Relaxed structures from a DFT study of COH adsorbed on Al-terminated Al3Ti(110)

They can include metastable forms and reference structures, such as a clean host or a free molecule. Learned potentials proposed many of the starting structures, and made any amorphous part.

A slab (Al66CHOTi18), relaxed in rev-vdW-DF2 with the first 48 atoms held:
87
Lattice="10.842 0 0 -2.7105 12.9145 0 0 0 25" pbc="T T F"
Al 1.355 2.152 6
Al 4.066 2.152 6
Al 6.776 2.152 6
Al 9.487 2.152 6
Al -1.355 6.457 6
Al 1.355 6.457 6
Al 4.066 6.457 6
Al 6.776 6.457 6
Al -1.355 10.762 6
Al 1.355 10.762 6
Al 4.066 10.762 6
Al 6.776 10.762 6
Al 0 0 7.355
Ti 2.711 0 7.355
Al 5.421 0 7.355
Ti 8.132 0 7.355
Ti 0 4.305 7.355
Al 2.71 4.305 7.355
Ti 5.421 4.305 7.355
Al 8.132 4.305 7.355
Al 0 8.61 7.355
Ti 2.711 8.61 7.355
Al 5.421 8.61 7.355
Ti 8.131 8.61 7.355
Al 1.355 2.152 8.71
Al 4.066 2.152 8.71
Al 6.776 2.152 8.71
Al 9.487 2.152 8.71
Al -1.355 6.457 8.71
Al 1.355 6.457 8.71
Al 4.066 6.457 8.71
Al 6.776 6.457 8.71
Al -1.355 10.762 8.71
Al 1.355 10.762 8.71
Al 4.066 10.762 8.71
Al 6.776 10.762 8.71
Ti 0 0 10.066
Al 2.711 0 10.066
Ti 5.421 0 10.066
Al 8.132 0 10.066
Al 0 4.305 10.066
Ti 2.71 4.305 10.066
Al 5.421 4.305 10.066
Ti 8.132 4.305 10.066
Ti 0 8.61 10.066
Al 2.711 8.61 10.066
Ti 5.421 8.61 10.066
Al 8.131 8.61 10.066
Al 1.355 2.154 11.402
Al 4.068 2.154 11.403
Al 6.778 2.151 11.4
Al 9.487 2.153 11.401
Al -1.356 6.463 11.394
Al 1.354 6.459 11.442
Al 4.064 6.458 11.445
Al 6.776 6.462 11.398
Al -1.351 10.755 11.415
Al 1.351 10.772 11.391
Al 4.071 10.774 11.388
Al 6.776 10.755 11.414
Ti 2.708 0.032 12.79
Ti 8.142 0.026 12.774
Ti -0.01 4.306 12.76
Ti 5.434 4.306 12.761
Ti 8.131 8.624 12.765
Al 2.712 4.293 12.87
Al 8.132 4.313 12.947
Al -0.031 8.653 12.907
Al 5.451 8.655 12.919
Al 0.003 0.036 12.982
Al 5.424 0.058 12.954
Ti 2.706 8.553 13.021
Al 6.825 6.491 14.045
Al 9.437 6.487 14.04
Al 1.334 10.845 14.035
Al 4.106 10.873 14.022
Al 1.35 2.185 14.061
Al 4.07 2.186 14.063
Al 6.787 2.176 14.057
Al 9.49 2.176 14.057
Al -1.362 10.799 14.07
Al 6.795 10.804 14.071
Al 1.188 6.22 14.19
Al 4.236 6.216 14.197
C 2.715 7.275 14.745
O 2.616 8.472 15.491
H 3.514 8.759 15.774

A slab (Al66CHOTi18), relaxed in rev-vdW-DF2 with the first 48 atoms held:
87
Lattice="10.842 0 0 -2.7105 12.9145 0 0 0 25" pbc="T T F"
Al 1.355 2.152 6
Al 4.066 2.152 6
Al 6.776 2.152 6
Al 9.487 2.152 6
Al -1.355 6.457 6
Al 1.355 6.457 6
Al 4.066 6.457 6
Al 6.776 6.457 6
Al -1.355 10.762 6
Al 1.355 10.762 6
Al 4.066 10.762 6
Al 6.776 10.762 6
Al 0 0 7.355
Ti 2.711 0 7.355
Al 5.421 0 7.355
Ti 8.132 0 7.355
Ti 0 4.305 7.355
Al 2.71 4.305 7.355
Ti 5.421 4.305 7.355
Al 8.132 4.305 7.355
Al 0 8.61 7.355
Ti 2.711 8.61 7.355
Al 5.421 8.61 7.355
Ti 8.131 8.61 7.355
Al 1.355 2.152 8.71
Al 4.066 2.152 8.71
Al 6.776 2.152 8.71
Al 9.487 2.152 8.71
Al -1.355 6.457 8.71
Al 1.355 6.457 8.71
Al 4.066 6.457 8.71
Al 6.776 6.457 8.71
Al -1.355 10.762 8.71
Al 1.355 10.762 8.71
Al 4.066 10.762 8.71
Al 6.776 10.762 8.71
Ti 0 0 10.066
Al 2.711 0 10.066
Ti 5.421 0 10.066
Al 8.132 0 10.066
Al 0 4.305 10.066
Ti 2.71 4.305 10.066
Al 5.421 4.305 10.066
Ti 8.132 4.305 10.066
Ti 0 8.61 10.066
Al 2.711 8.61 10.066
Ti 5.421 8.61 10.066
Al 8.131 8.61 10.066
Al 1.343 2.133 11.411
Al 9.479 2.142 11.392
Al 4.074 2.153 11.406
Al 6.779 2.154 11.412
Al 1.35 6.479 11.402
Al 4.076 6.462 11.386
Al 6.784 6.46 11.406
Al 9.482 6.464 11.399
Al -1.345 10.759 11.407
Al 1.364 10.766 11.412
Al 4.069 10.751 11.412
Al 6.782 10.76 11.407
Ti 2.711 0.021 12.801
Ti 0.04 4.309 12.821
Al 2.838 4.322 12.788
Ti 5.467 4.311 12.78
Ti 2.712 8.563 12.803
Ti 8.133 8.622 12.768
Ti 5.412 12.893 12.775
Al 5.429 8.627 12.946
Al 8.148 4.3 12.99
Al -0.012 8.638 12.965
Al 2.712 12.886 12.969
Al 8.116 12.897 12.965
Al 9.443 2.072 14.037
Al 4.134 6.495 14.026
Al 9.473 6.508 14.045
Al 1.361 2.126 14.121
Al 4.104 2.127 14.063
Al 6.779 2.144 14.062
Al 6.805 6.468 14.053
Al 1.354 10.744 14.075
Al 4.055 10.744 14.068
Al -1.364 10.782 14.066
Al 6.77 10.757 14.066
Al 1.335 6.445 14.197
C 1.393 4.219 14.287
O 1.633 4.892 15.565
H 2.571 4.746 15.845

A slab (Al66CHOTi18), relaxed in rev-vdW-DF2 with the first 48 atoms held:
87
Lattice="10.842 0 0 -2.7105 12.9145 0 0 0 25" pbc="T T F"
Al 1.355 2.152 6
Al 4.066 2.152 6
Al 6.776 2.152 6
Al 9.487 2.152 6
Al -1.355 6.457 6
Al 1.355 6.457 6
Al 4.066 6.457 6
Al 6.776 6.457 6
Al -1.355 10.762 6
Al 1.355 10.762 6
Al 4.066 10.762 6
Al 6.776 10.762 6
Al 0 0 7.355
Ti 2.711 0 7.355
Al 5.421 0 7.355
Ti 8.132 0 7.355
Ti 0 4.305 7.355
Al 2.71 4.305 7.355
Ti 5.421 4.305 7.355
Al 8.132 4.305 7.355
Al 0 8.61 7.355
Ti 2.711 8.61 7.355
Al 5.421 8.61 7.355
Ti 8.131 8.61 7.355
Al 1.355 2.152 8.71
Al 4.066 2.152 8.71
Al 6.776 2.152 8.71
Al 9.487 2.152 8.71
Al -1.355 6.457 8.71
Al 1.355 6.457 8.71
Al 4.066 6.457 8.71
Al 6.776 6.457 8.71
Al -1.355 10.762 8.71
Al 1.355 10.762 8.71
Al 4.066 10.762 8.71
Al 6.776 10.762 8.71
Ti 0 0 10.066
Al 2.711 0 10.066
Ti 5.421 0 10.066
Al 8.132 0 10.066
Al 0 4.305 10.066
Ti 2.71 4.305 10.066
Al 5.421 4.305 10.066
Ti 8.132 4.305 10.066
Ti 0 8.61 10.066
Al 2.711 8.61 10.066
Ti 5.421 8.61 10.066
Al 8.131 8.61 10.066
Al 1.356 2.152 11.402
Al 4.064 2.151 11.402
Al 6.783 2.157 11.429
Al 9.479 2.156 11.429
Al -1.356 6.454 11.405
Al 1.357 6.454 11.406
Al 4.065 6.457 11.406
Al 6.775 6.456 11.406
Al 4.067 10.744 11.405
Al 6.775 10.743 11.404
Al -1.36 10.764 11.415
Al 1.359 10.765 11.414
Ti 0.001 4.298 12.782
Ti 5.419 4.298 12.783
Ti 2.707 8.598 12.781
Ti 8.133 8.593 12.788
Ti 0 12.901 12.781
Ti 8.131 0.041 12.896
Al 8.131 4.318 12.895
Al -2.683 12.864 12.905
Al 2.682 12.864 12.902
Al 2.71 4.294 12.959
Al 0 8.583 12.97
Al 5.42 8.591 12.963
Al 1.383 2.122 14.054
Al 4.038 2.122 14.055
Al 6.7 2.28 14.12
Al 9.564 2.282 14.121
Al -1.352 6.44 14.063
Al 1.359 6.444 14.062
Al 4.061 6.447 14.061
Al 6.771 6.444 14.064
Al -1.356 10.731 14.074
Al 1.354 10.731 14.072
Al 4.058 10.733 14.061
Al 6.784 10.734 14.062
C 8.134 0.957 14.747
O 8.135 0.406 16.031
H 8.136 1.111 16.706

A slab (Al66CHOTi18), relaxed in rev-vdW-DF2 with the first 48 atoms held:
87
Lattice="10.842 0 0 -2.7105 12.9145 0 0 0 25" pbc="T T F"
Al 1.355 2.152 6
Al 4.066 2.152 6
Al 6.776 2.152 6
Al 9.487 2.152 6
Al -1.355 6.457 6
Al 1.355 6.457 6
Al 4.066 6.457 6
Al 6.776 6.457 6
Al -1.355 10.762 6
Al 1.355 10.762 6
Al 4.066 10.762 6
Al 6.776 10.762 6
Al 0 0 7.355
Ti 2.711 0 7.355
Al 5.421 0 7.355
Ti 8.132 0 7.355
Ti 0 4.305 7.355
Al 2.71 4.305 7.355
Ti 5.421 4.305 7.355
Al 8.132 4.305 7.355
Al 0 8.61 7.355
Ti 2.711 8.61 7.355
Al 5.421 8.61 7.355
Ti 8.131 8.61 7.355
Al 1.355 2.152 8.71
Al 4.066 2.152 8.71
Al 6.776 2.152 8.71
Al 9.487 2.152 8.71
Al -1.355 6.457 8.71
Al 1.355 6.457 8.71
Al 4.066 6.457 8.71
Al 6.776 6.457 8.71
Al -1.355 10.762 8.71
Al 1.355 10.762 8.71
Al 4.066 10.762 8.71
Al 6.776 10.762 8.71
Ti 0 0 10.066
Al 2.711 0 10.066
Ti 5.421 0 10.066
Al 8.132 0 10.066
Al 0 4.305 10.066
Ti 2.71 4.305 10.066
Al 5.421 4.305 10.066
Ti 8.132 4.305 10.066
Ti 0 8.61 10.066
Al 2.711 8.61 10.066
Ti 5.421 8.61 10.066
Al 8.131 8.61 10.066
Al 1.354 2.151 11.403
Al 4.065 2.152 11.403
Al 6.782 2.158 11.431
Al 9.479 2.157 11.427
Al -1.355 6.454 11.405
Al 1.357 6.454 11.405
Al 4.064 6.458 11.403
Al 6.774 6.457 11.404
Al 4.069 10.745 11.41
Al 6.773 10.743 11.411
Al -1.359 10.765 11.415
Al 1.36 10.766 11.414
Ti 0 4.299 12.78
Ti 5.416 4.3 12.779
Ti 2.708 8.597 12.779
Ti 8.133 8.591 12.787
Ti 0.002 12.902 12.784
Ti 8.133 0.039 12.899
Al 8.131 4.328 12.887
Al 5.419 8.589 12.949
Al -2.683 12.863 12.914
Al 2.686 12.864 12.912
Al 2.708 4.295 12.959
Al 0 8.583 12.967
Al 1.378 2.124 14.055
Al 4.035 2.127 14.055
Al 6.692 2.314 14.133
Al 9.561 2.293 14.121
Al -1.352 6.442 14.064
Al 1.357 6.444 14.061
Al 4.059 6.448 14.059
Al 6.769 6.445 14.064
Al -1.353 10.73 14.075
Al 1.354 10.729 14.074
Al 4.057 10.714 14.065
Al 6.789 10.713 14.067
C 8.111 0.98 14.732
O 8.115 0.584 16.058
H 5.438 12.513 16.068
